Relaxed surfaces of NdNi2Si2 (I4/mmm)

Miller indices refer to the conventional cell with roughly a = 4.0 Å, c = 9.6 Å. A slab's termination, or an adsorbate's site, needn't be the most stable one. Unless it was free, the lattice is the bulk crystal's, which may come from another functional.

A (103) slab (3 Nd, 6 Ni and 6 Si atoms), relaxed in RPBE:
15
Lattice="4.0895 0 0 -2.0448 7.8169 0 0 0 21.8569" pbc="T T F"
Ni 2.045 1.412 8.099
Si 0 6.967 8.215
Nd 2.045 4.677 8.428
Si 0 2.296 8.617
Ni 2.045 7.755 8.956
Ni 0 6.082 10.36
Si 0 3.774 10.663
Nd 2.045 1.398 10.928
Si 2.045 6.839 11.194
Ni 2.044 4.532 11.497
Ni 0 2.858 12.901
Si 0 0.5 13.24
Nd 0 5.936 13.429
Si 2.044 3.646 13.642
Ni 2.045 1.384 13.758

A (103) slab with H added as an adsorbate (1 H, 6 Nd, 12 Ni and 12 Si atoms), relaxed in RPBE with the first 16 atoms held:
31
Lattice="2.0448 7.8169 0 -8.1791 0 0 0 0 21.8569" pbc="T T F"
Ni -6.134 1.412 6.849
Ni -2.045 1.412 6.849
Si -4.089 6.967 6.965
Si 0 6.967 6.965
Nd -6.134 4.677 7.178
Nd -2.045 4.677 7.178
Si -4.089 2.296 7.367
Si 0 2.296 7.367
Ni -6.134 7.755 7.706
Ni -2.044 7.755 7.706
Ni -4.089 6.082 9.11
Ni 0 6.082 9.11
Si -4.09 3.774 9.413
Si 0 3.774 9.413
Nd -6.134 1.398 9.678
Nd -2.045 1.398 9.678
Si -6.133 6.846 9.941
Si -2.045 6.832 9.952
Ni -2.043 4.523 10.247
Ni -6.136 4.542 10.251
Ni -4.084 2.884 11.665
Ni -0.011 2.883 11.664
Si -4.089 0.524 11.982
Si -0.003 0.513 11.969
Nd -4.067 5.96 12.198
Nd -0.026 5.973 12.201
Si -6.138 3.642 12.369
Si -2.047 3.669 12.382
Ni -6.139 1.388 12.504
Ni -2.042 1.412 12.531
H -2.049 4.959 13.403

A (103) slab with H added as an adsorbate (1 H, 6 Nd, 12 Ni and 12 Si atoms), relaxed in RPBE with the first 16 atoms held:
31
Lattice="2.0448 7.8169 0 -8.1791 0 0 0 0 21.8569" pbc="T T F"
Ni -6.134 1.412 6.849
Ni -2.045 1.412 6.849
Si -4.089 6.967 6.965
Si 0 6.967 6.965
Nd -6.134 4.677 7.178
Nd -2.045 4.677 7.178
Si -4.089 2.296 7.367
Si 0 2.296 7.367
Ni -6.134 7.755 7.706
Ni -2.044 7.755 7.706
Ni -4.089 6.082 9.11
Ni 0 6.082 9.11
Si -4.09 3.774 9.413
Si 0 3.774 9.413
Nd -6.134 1.398 9.678
Nd -2.045 1.398 9.678
Si -6.134 6.828 9.924
Si -2.044 6.842 9.947
Ni -2.049 4.532 10.24
Ni -6.13 4.529 10.264
Ni -4.095 2.911 11.652
Ni 0.003 2.924 11.674
Si -4.091 0.534 11.979
Si 0 0.554 12.011
Nd -4.107 5.992 12.202
Nd 0.016 5.988 12.204
Si -6.129 3.698 12.426
Si -2.052 3.698 12.392
Ni -6.126 1.436 12.466
Ni -2.054 1.435 12.461
H -6.134 6.97 12.955

A (103) slab with N added as an adsorbate (1 N, 6 Nd, 12 Ni and 12 Si atoms), relaxed in RPBE with the first 16 atoms held:
31
Lattice="2.0448 7.8169 0 -8.1791 0 0 0 0 21.8569" pbc="T T F"
Ni -6.134 1.412 6.849
Ni -2.045 1.412 6.849
Si -4.089 6.967 6.965
Si 0 6.967 6.965
Nd -6.134 4.677 7.178
Nd -2.045 4.677 7.178
Si -4.089 2.296 7.367
Si 0 2.296 7.367
Ni -6.134 7.755 7.706
Ni -2.044 7.755 7.706
Ni -4.089 6.082 9.11
Ni 0 6.082 9.11
Si -4.09 3.774 9.413
Si 0 3.774 9.413
Nd -6.134 1.398 9.678
Nd -2.045 1.398 9.678
Si -6.138 6.844 9.938
Si -2.04 6.849 9.96
Ni -6.132 4.504 10.23
Ni -2.047 4.551 10.253
Ni -4.09 2.886 11.621
Ni -0.001 2.911 11.613
Si -0.01 0.588 11.914
Si -4.077 0.534 11.984
Si -2.051 3.645 12.347
Nd -4.208 6.002 12.367
Nd 0.117 5.98 12.367
Ni -6.134 1.392 12.497
Ni -2.045 1.404 12.535
Si -6.131 3.639 12.455
N -6.127 5.093 13.347

A (103) slab with N added as an adsorbate (1 N, 6 Nd, 12 Ni and 12 Si atoms), relaxed in RPBE with the first 16 atoms held:
31
Lattice="2.0448 7.8169 0 -8.1791 0 0 0 0 21.8569" pbc="T T F"
Ni -6.134 1.412 6.849
Ni -2.045 1.412 6.849
Si -4.089 6.967 6.965
Si 0 6.967 6.965
Nd -6.134 4.677 7.178
Nd -2.045 4.677 7.178
Si -4.089 2.296 7.367
Si 0 2.296 7.367
Ni -6.134 7.755 7.706
Ni -2.044 7.755 7.706
Ni -4.089 6.082 9.11
Ni 0 6.082 9.11
Si -4.09 3.774 9.413
Si 0 3.774 9.413
Nd -6.134 1.398 9.678
Nd -2.045 1.398 9.678
Si -6.134 6.849 9.943
Si -2.045 6.859 9.888
Ni -2.043 4.565 10.191
Ni -6.131 4.541 10.266
Ni 0.019 2.94 11.623
Ni -4.121 2.917 11.696
Si 0.003 0.538 11.952
Si -4.103 0.617 12.136
Si -2.043 3.658 12.278
Nd -3.986 6.059 12.345
Nd -0.108 6.056 12.339
Si -6.148 3.745 12.429
Ni -6.19 1.5 12.5
Ni -1.999 1.462 12.5
N -2.046 7.039 13.178
